Trigonal Hg2Li2SrP2 from first principles

Hg2Li2SrP2 was derived from Na2Li2SrP2 (R-3m; itself a constructed crystal) by replacing Na by Hg.

We optimised the atoms and lattice with plane-wave r2SCAN in VASP, keeping the symmetry. We then ran the hybrid HSE06 (VASP) on the result. For comparison we relaxed it with PBEsol (VASP) and the machine-learned potential MACE-MPA-0.

Computing times, on virtual CPUs of a shared Intel Xeon server
Method | k-points | One run
r2SCAN (VASP) | 9×9×9 | not given
r2SCAN (GPAW) | 9×9×9 | 7.8 min on 8 CPUs
PBEsol (VASP) | 9×9×9 | not given
rSCAN (VASP) | 9×9×9 | not given
rMS-RPBEl (VASP) | 9×9×9 | not given
HSE06 (VASP) | 8×8×8 | not given
MACE-MPA-0 | n/a | under 1 s on 1 CPU
One run is the wall time to compute the 7-atom cell from scratch, at fixed geometry with those k-points, plus any analysis of its bands, orbitals and charges, which differs between methods. HSE06 (VASP) takes its exact exchange from every second k-point along each axis.

A machine-learned potential finds that this structure, once disturbed, distorts and gains at least 123 meV per atom. The formation energy's elemental references include orthorhombic P. HSE06 tends to make a metal's bands too wide and its moments too large, so a GGA is often nearer to measurement. The density of states is a broadened average over interpolated bands, and can be 20% or more from the value at the Fermi level itself.

Property | Method and value
Formation energy (eV/atom) | r2SCAN gives −0.468, PBEsol gives −0.427, MACE-MPA-0 gives −0.435
Volume per atom (Å³) | r2SCAN gives 20.98, PBEsol gives 20.03, MACE-MPA-0 gives 21.53
Density of states at E_F (states/eV per atom) | r2SCAN gives 0.56, HSE06 gives 0.47, PBEsol gives 0.51

It has no band gap in r2SCAN, and the states at the Fermi level are mainly P p and Hg s. It has none in HSE06 either.

At 0 K, MACE-MPA-0 finds it unstable against strain.

The crystal is trigonal (R-3m). Its primitive cell in fractional coordinates:
a, b, c = 4.304, 4.304, 9.483 Å; α, β, γ = 103.12°, 90°, 120°
Li 0.579 0.1579 0.7369
Li 0.421 0.8421 0.2631
Hg 0.8672 0.7343 0.6015
Hg 0.1328 0.2657 0.3985
P 0.7349 0.4699 0.2048
P 0.2651 0.5301 0.7952
Sr 0 0 0